Relaxed structures from a DFT study of these cases:
- the reaction Zr(HCOO)3* + F* + HCOOH(g) → Zr(HCOO)4* + HF(g) at a top Zr atom (originally bonded to already come out onto the surface, 6.4 Å from its site, and has 6 F) on fluorinated monoclinic ZrO2(-111), with 18.0 F per nm²
- the reaction Zr(HCOO)4* → Zr vacancy + Zr(HCOO)4(g) at a top Zr atom (originally bonded to already come out onto the surface, 6.4 Å from its site, and has 6 F) on fluorinated monoclinic ZrO2(-111), with 18.0 F per nm²
- the reaction Zr* + 4 F* → Zr vacancy + ZrF4(g) at a top Zr atom (originally bonded to already come out onto the surface, 6.4 Å from its site, and has 6 F) on fluorinated monoclinic ZrO2(-111), with 18.0 F per nm²
- the reaction Zr* + 4 F* + 4 HCOOH(g) → Zr vacancy + Zr(HCOO)4(g) + 4 HF(g) at a top Zr atom (originally bonded to already come out onto the surface, 6.4 Å from its site, and has 6 F) on fluorinated monoclinic ZrO2(-111), with 18.0 F per nm²
- a top Zr atom (originally bonded to already come out onto the surface, 6.4 Å from its site, and has 6 F) carrying 3 HCOO (the surface has 3 F fewer) on fluorinated monoclinic ZrO2(-111), with 18.0 F per nm²
- a top Zr atom (originally bonded to already come out onto the surface, 6.4 Å from its site, and has 6 F) carrying 4 HCOO (the surface has 4 F fewer) on fluorinated monoclinic ZrO2(-111), with 18.0 F per nm²

They can include metastable forms and reference structures, such as a clean host or a free molecule. Learned potentials proposed many of the starting structures, and made any amorphous part.

A slab (C4F44H4O56Zr36), relaxed in r2SCAN+rVV10 with the first 48 atoms held:
144
Lattice="11.9703 0 0 -4.9808 11.1149 0 0 0 30" pbc="T T F"
F 9.416 1.998 6.005
F 3.769 5.708 6.004
F -1.879 9.416 6
F 6.556 1.361 6.582
F 0.907 5.067 6.582
F 7.224 8.771 6.582
F 2.499 2.951 6.812
F 8.819 6.657 6.812
F 3.168 10.36 6.813
F -0.054 2.424 6.918
F 6.268 6.127 6.92
F 0.618 9.832 6.919
F 1.662 0.015 7.116
F 7.983 3.722 7.116
F 2.332 7.427 7.116
F 10.669 0.321 7.457
F 5.018 4.027 7.457
F -0.633 7.733 7.457
Zr 9.733 2.516 7.792
Zr 4.082 6.221 7.793
Zr -1.568 9.925 7.79
O 4.276 0.652 7.855
O -1.375 4.358 7.854
O 4.945 8.062 7.856
Zr 6.382 0.217 8.083
Zr 0.73 3.923 8.081
Zr 7.05 7.628 8.082
Zr 3.832 2.529 8.253
Zr -1.818 6.235 8.253
Zr 4.502 9.94 8.254
F 8.421 0.907 8.529
F 2.77 4.612 8.528
F -2.88 8.319 8.529
Zr 0.496 0.382 8.725
Zr 6.815 4.087 8.724
Zr 1.165 7.793 8.724
F 1.828 2.098 8.913
F 8.149 5.802 8.914
F 2.499 9.507 8.915
O 5.924 2.207 8.965
O 0.273 5.912 8.964
O 6.593 9.617 8.966
O -0.662 2.122 9.224
O 5.658 5.827 9.225
O 0.008 9.533 9.225
O 8.57 3.279 9.473
O 2.92 6.984 9.473
O -2.73 10.69 9.473
O 3.84 2.945 10.206
O -1.805 6.654 10.213
O 4.535 10.419 10.188
O 6.661 0.24 10.528
O 1.008 3.939 10.551
O 7.343 7.635 10.555
O 0.227 0.303 10.826
O 6.557 4.014 10.82
O 0.897 7.705 10.843
Zr 5.545 2.032 11.142
Zr 6.222 9.432 11.15
Zr -0.115 5.742 11.172
O 4.911 7.868 11.224
O 4.248 0.464 11.328
Zr -0.25 2.351 11.301
O -1.4 4.154 11.332
Zr 6.038 6.075 11.345
Zr 0.397 9.78 11.335
Zr 8.62 3.55 11.484
Zr 2.973 7.256 11.509
O 9.764 1.747 11.647
O 4.072 5.443 11.575
O -1.566 9.158 11.584
Zr -2.694 10.972 11.555
Zr 8.452 0.156 11.759
Zr 2.808 3.839 11.809
Zr -2.844 7.586 11.799
O 2.473 9.323 12.033
O 1.764 1.886 12.113
O 8.109 5.57 12.102
O 7.345 2.005 12.321
O 1.675 5.681 12.376
O -3.967 9.398 12.352
O 4.551 2.951 12.693
O -1.163 6.634 12.729
O 5.097 10.233 12.669
F -0.193 2.778 13.358
O 6.062 6.483 13.388
O 0.508 10.116 13.388
O 3.279 7.454 13.623
O 2.682 0.017 13.735
F 8.862 3.716 13.692
O 2.457 3.711 13.919
O -3.237 7.473 13.926
O 8.101 0.052 13.958
O 0.129 0.199 14.065
Zr 2.213 9.228 14.146
Zr 7.7 5.572 14.183
F 0.778 7.606 14.192
Zr 1.427 1.743 14.308
O 6.561 3.894 14.536
Zr 2.073 5.73 14.538
Zr 7.576 2.059 14.605
F 0.047 5.286 14.583
F 6.293 8.852 14.595
Zr -3.56 9.516 14.636
O 5.674 1.456 14.745
Zr 4.575 3.379 14.739
Zr 5.258 10.901 14.658
Zr -1.25 7.024 14.783
F 9.739 1.731 14.896
O 4.121 5.368 14.929
O -1.515 9.027 14.978
Zr -0.572 10.93 15.035
Zr 4.89 7.208 15.173
F 4.002 9.252 15.338
F 3.297 1.802 15.352
F 9.385 5.578 15.447
F 0.555 2.678 15.848
F 6.74 6.34 15.81
F 1.221 9.884 15.791
F 2.567 7.258 15.891
O 1.615 0.183 16.054
F 1.876 4.717 16.3
F -3.799 8.673 16.35
F 7.727 2.066 16.514
F 5.822 10.703 16.477
O -0.354 6.903 16.648
O 4.612 3.475 16.836
F -0.748 10.995 16.947
F 4.894 7.401 17.055
C 1.672 0.379 17.332
O -1.162 4.171 17.465
C 10.36 3.031 17.807
C 0.271 6.823 17.766
O 1.755 1.492 17.854
H 9.281 2.856 17.863
Zr 0.909 3.567 17.908
H -3.322 10.589 17.946
C 4.231 3.735 18.018
O -0.794 2.118 18.087
O 0.734 5.8 18.277
H 0.396 7.774 18.302
O 3.056 3.781 18.411
H 5.025 3.932 18.749
F 0.7 3.565 19.779

A slab (C4F44H4O56Zr36), relaxed in r2SCAN+rVV10 with the first 48 atoms held:
144
Lattice="11.9703 0 0 -4.9808 11.1149 0 0 0 30" pbc="T T F"
F 9.416 1.998 6.005
F 3.769 5.708 6.004
F -1.879 9.416 6
F 6.556 1.361 6.582
F 0.907 5.067 6.582
F 7.224 8.771 6.582
F 2.499 2.951 6.812
F 8.819 6.657 6.812
F 3.168 10.36 6.813
F -0.054 2.424 6.918
F 6.268 6.127 6.92
F 0.618 9.832 6.919
F 1.662 0.015 7.116
F 7.983 3.722 7.116
F 2.332 7.427 7.116
F 10.669 0.321 7.457
F 5.018 4.027 7.457
F -0.633 7.733 7.457
Zr 9.733 2.516 7.792
Zr 4.082 6.221 7.793
Zr -1.568 9.925 7.79
O 4.276 0.652 7.855
O -1.375 4.358 7.854
O 4.945 8.062 7.856
Zr 6.382 0.217 8.083
Zr 0.73 3.923 8.081
Zr 7.05 7.628 8.082
Zr 3.832 2.529 8.253
Zr -1.818 6.235 8.253
Zr 4.502 9.94 8.254
F 8.421 0.907 8.529
F 2.77 4.612 8.528
F -2.88 8.319 8.529
Zr 0.496 0.382 8.725
Zr 6.815 4.087 8.724
Zr 1.165 7.793 8.724
F 1.828 2.098 8.913
F 8.149 5.802 8.914
F 2.499 9.507 8.915
O 5.924 2.207 8.965
O 0.273 5.912 8.964
O 6.593 9.617 8.966
O -0.662 2.122 9.224
O 5.658 5.827 9.225
O 0.008 9.533 9.225
O 8.57 3.279 9.473
O 2.92 6.984 9.473
O -2.73 10.69 9.473
O 3.845 2.948 10.211
O -1.812 6.643 10.207
O 4.523 10.385 10.193
O 6.666 0.246 10.545
O 1.005 3.932 10.538
O 7.325 7.644 10.537
O 0.226 0.303 10.828
O 6.547 3.996 10.822
O 0.886 7.694 10.842
Zr 5.552 2.026 11.14
Zr 6.215 9.437 11.145
Zr -0.101 5.732 11.156
O 4.256 0.457 11.311
Zr -0.26 2.349 11.302
Zr 6.018 6.079 11.338
O 4.899 7.873 11.271
O -1.391 4.152 11.357
Zr 0.386 9.774 11.356
Zr 8.619 3.546 11.474
Zr 2.95 7.24 11.533
O 9.746 1.753 11.556
O 4.062 5.427 11.588
O -1.578 9.144 11.574
Zr -2.691 10.974 11.554
Zr 8.451 0.154 11.766
Zr 2.78 3.834 11.811
Zr -2.867 7.583 11.772
O 2.443 9.298 12.039
O 1.772 1.888 12.096
O 8.07 5.591 12.068
O 7.368 1.996 12.369
O 1.653 5.664 12.387
O -3.983 9.4 12.358
O 4.521 2.908 12.703
O -1.166 6.627 12.703
O 5.168 10.338 12.68
F -0.15 2.68 13.391
O 6.017 6.47 13.4
O 0.436 10.061 13.437
F 8.908 3.781 13.616
O 2.716 0.004 13.681
O 3.272 7.457 13.653
O -3.249 7.447 13.898
O 3.041 11.085 13.873
O 2.464 3.713 13.954
Zr 7.642 5.513 14.147
Zr 2.177 9.223 14.169
Zr 1.495 1.706 14.341
O 6.543 3.803 14.293
F 0.772 7.514 14.343
O 0.207 0.103 14.359
F 5.658 1.368 14.636
Zr 7.791 2.041 14.593
F -0.012 5.225 14.611
F 6.247 8.815 14.618
Zr -3.579 9.466 14.649
O 9.708 1.678 14.673
Zr 4.585 3.416 14.68
Zr 2.04 5.684 14.679
Zr -1.3 6.946 14.711
Zr 5.211 10.949 14.667
O 4.134 5.323 15.049
O -1.51 8.911 15.064
Zr 4.865 7.225 15.177
Zr -0.695 10.777 15.172
F 3.398 1.841 15.394
F 9.334 5.535 15.37
F 3.989 9.32 15.406
F 6.68 6.195 15.817
F 1.08 9.664 15.828
F 2.703 7.271 15.942
F 0.742 2.317 15.993
F -2.764 10.919 16.012
F 8.294 3.355 16.183
O 7.544 0.784 16.326
F 8.033 8.637 16.343
F 1.798 4.878 16.406
O 5.462 3.351 16.723
O 10.591 0.084 16.789
O -0.736 6.588 16.791
F 4.633 0.21 16.984
F 5.022 7.534 17.053
C 7.383 0.683 17.568
C 10.989 0.974 17.572
C 5.784 4.218 17.573
C -0.822 5.655 17.62
O -1.866 4.969 17.835
H 5.087 5.038 17.791
O 10.346 2.024 17.866
H 1.95 10.875 17.942
H -0.014 0.835 18.069
Zr 8.804 3.378 18.234
O 6.866 4.223 18.227
H 0.067 5.42 18.216
O 7.712 1.556 18.409
F 8.945 3.557 20.113

A slab (C4F44H4O56Zr36), relaxed in r2SCAN+rVV10 with the first 48 atoms held:
144
Lattice="11.9703 0 0 -4.9808 11.1149 0 0 0 30" pbc="T T F"
F 9.416 1.998 6.005
F 3.769 5.708 6.004
F -1.879 9.416 6
F 6.556 1.361 6.582
F 0.907 5.067 6.582
F 7.224 8.771 6.582
F 2.499 2.951 6.812
F 8.819 6.657 6.812
F 3.168 10.36 6.813
F -0.054 2.424 6.918
F 6.268 6.127 6.92
F 0.618 9.832 6.919
F 1.662 0.015 7.116
F 7.983 3.722 7.116
F 2.332 7.427 7.116
F 10.669 0.321 7.457
F 5.018 4.027 7.457
F -0.633 7.733 7.457
Zr 9.733 2.516 7.792
Zr 4.082 6.221 7.793
Zr -1.568 9.925 7.79
O 4.276 0.652 7.855
O -1.375 4.358 7.854
O 4.945 8.062 7.856
Zr 6.382 0.217 8.083
Zr 0.73 3.923 8.081
Zr 7.05 7.628 8.082
Zr 3.832 2.529 8.253
Zr -1.818 6.235 8.253
Zr 4.502 9.94 8.254
F 8.421 0.907 8.529
F 2.77 4.612 8.528
F -2.88 8.319 8.529
Zr 0.496 0.382 8.725
Zr 6.815 4.087 8.724
Zr 1.165 7.793 8.724
F 1.828 2.098 8.913
F 8.149 5.802 8.914
F 2.499 9.507 8.915
O 5.924 2.207 8.965
O 0.273 5.912 8.964
O 6.593 9.617 8.966
O -0.662 2.122 9.224
O 5.658 5.827 9.225
O 0.008 9.533 9.225
O 8.57 3.279 9.473
O 2.92 6.984 9.473
O -2.73 10.69 9.473
O 3.836 2.948 10.21
O -1.811 6.626 10.203
O 4.524 10.405 10.191
O 6.662 0.248 10.54
O 1.007 3.929 10.542
O 7.326 7.626 10.54
O 0.226 0.307 10.822
O 6.548 4.003 10.819
O 0.899 7.707 10.846
Zr 6.211 9.437 11.141
Zr 5.548 2.038 11.16
Zr -0.093 5.73 11.152
O 4.251 0.459 11.308
Zr -0.26 2.356 11.298
Zr 6.027 6.066 11.345
O 4.908 7.875 11.277
Zr 0.388 9.784 11.345
O -1.385 4.149 11.386
Zr 8.611 3.539 11.494
Zr 2.962 7.25 11.53
Zr -2.69 10.962 11.532
O 9.758 1.752 11.609
O 4.064 5.44 11.566
O -1.581 9.146 11.555
Zr 8.439 0.181 11.765
Zr 2.807 3.842 11.821
Zr -2.865 7.579 11.758
O 2.463 9.337 12.046
O 1.749 1.888 12.109
O 8.089 5.543 12.108
O -3.984 9.401 12.334
O 7.361 2.009 12.36
O 1.675 5.672 12.372
O 4.521 2.932 12.695
O -1.151 6.654 12.674
O 5.149 10.338 12.668
F -0.232 2.585 13.432
O 6.009 6.41 13.397
O 0.451 10.071 13.417
O 3.253 7.475 13.646
O 2.697 0 13.655
F 8.953 3.67 13.707
O -3.257 7.445 13.844
O 8.111 0.071 13.939
O 2.411 3.683 13.957
Zr 2.178 9.242 14.145
Zr 7.622 5.498 14.185
O 0.195 0.103 14.278
Zr 1.499 1.662 14.258
F 0.784 7.55 14.34
O 6.58 3.763 14.43
F 5.623 1.348 14.522
F -0.004 5.233 14.46
F 6.227 8.763 14.495
Zr 2.032 5.698 14.634
Zr -3.595 9.433 14.623
Zr -1.301 6.958 14.679
Zr 5.239 10.862 14.664
Zr 7.784 2.06 14.765
Zr 4.569 3.411 14.753
O 4.096 5.337 14.979
O -1.508 8.931 14.991
Zr 4.845 7.205 15.219
Zr -0.697 10.791 15.164
F 3.324 1.771 15.347
O 9.745 1.533 15.384
F 9.25 5.668 15.436
F 3.95 9.301 15.379
F 6.628 6.205 15.821
F 1.112 9.73 15.804
F 2.705 7.23 15.952
F -2.848 10.879 15.988
O 0.615 2.231 16.14
F 8.425 3.327 16.346
F 8.105 8.475 16.267
O 7.137 1.017 16.428
F 1.764 4.839 16.351
F 5.048 3.146 16.603
O 5.998 10.302 16.559
O -0.589 6.602 16.68
O -1.074 4.445 16.758
F 4.488 0.083 17.017
F 5.014 7.612 17.065
C 1.122 2.567 17.287
C -0.683 5.503 17.3
Zr 10.228 2.534 17.361
H 2.208 2.559 17.412
C 7.484 0.887 17.645
C 6.251 10.659 17.739
O 8.569 1.257 18.113
O 11.064 0.701 18.174
O 0.373 2.857 18.219
H 6.753 0.394 18.294
H -0.414 5.496 18.362
H 6.651 9.896 18.414
F 9.706 3.432 18.94
